Relaxed structures from a DFT study of gaseous SiF3(NCO); name: trifluoro(isocyanato)silane

They can include metastable forms and fragments. An ion may have rearranged or come apart. Learned potentials proposed many of the starting structures.

The neutral form of SiF3(NCO) (1 C, 3 F, 1 N, 1 O and 1 Si atoms, singlet), relaxed in ωB97X-D3(BJ):
7
pbc="F F F"
Si -0.678 -0.658 0.203
F -0.833 -1.976 -0.638
F -2.046 0.118 0.172
F -0.364 -1.046 1.695
O 2.06 2.086 -0.525
C 1.309 1.205 -0.463
N 0.552 0.273 -0.445

The cation of SiF3(NCO) (1 C, 3 F, 1 N, 1 O and 1 Si atoms, charge +1, doublet), relaxed in ωB97X-D3(BJ):
7
pbc="F F F"
Si -0.708 -0.808 0.402
F -0.561 -2.006 -0.559
F -2.046 -0.039 0.311
F -0.179 -1.07 1.829
O 1.883 2.148 -1.055
C 1.179 1.325 -0.668
N 0.434 0.449 -0.261

The anion of SiF3(NCO) (1 C, 3 F, 1 N, 1 O and 1 Si atoms, charge -1, doublet), relaxed in ωB97X-D3(BJ):
7
pbc="F F F"
Si -0.806 -0.248 0.024
F -0.79 -1.779 -0.465
F -2.172 0.317 -0.602
F -1.155 -0.385 1.587
O 2.767 0.96 -0.157
C 1.69 0.429 0.012
N 0.466 0.706 -0.399
